Relaxed crystal structures

Ag2InAlTe4 (I-4), relaxed in r2SCAN+rVV10:
{"group": "I-4", "cell": {"a": 6.416, "c": 12.391}, "sites": [["Ag", "2a", 0, 0, 0], ["Ag", "2c", 0, 0.5, 0.25], ["In", "2b", 0, 0, 0.5], ["Al", "2d", 0, 0.5, 0.75], ["Te", "8g", 0.2371, 0.2583, 0.8693]]}

CuMgInTe3 (I-42d), relaxed in r2SCAN+rVV10:
{"group": "I-42d", "cell": {"a": 6.276, "c": 37.811}, "sites": [["Mg", "4a", 0, 0, 0], ["Mg", "4b", 0, 0, 0.5], ["In", "8c", 0, 0, 0.1657], ["Cu", "8c", 0, 0, 0.3351], ["Te", "8d", 0.2816, 0.25, 0.125], ["Te", "16e", 0.7336, 0.2332, 0.0439]]}

Sc3AsSe3 (I4132), no spin, relaxed in r2SCAN+rVV10:
{"group": "I4_132", "cell": {"a": 10.869}, "sites": [["As", "8a", 0.125, 0.125, 0.125], ["Sc", "24g", 0.125, 0.1269, 0.3769], ["Se", "24h", 0.125, 0.3727, 0.8773]]}
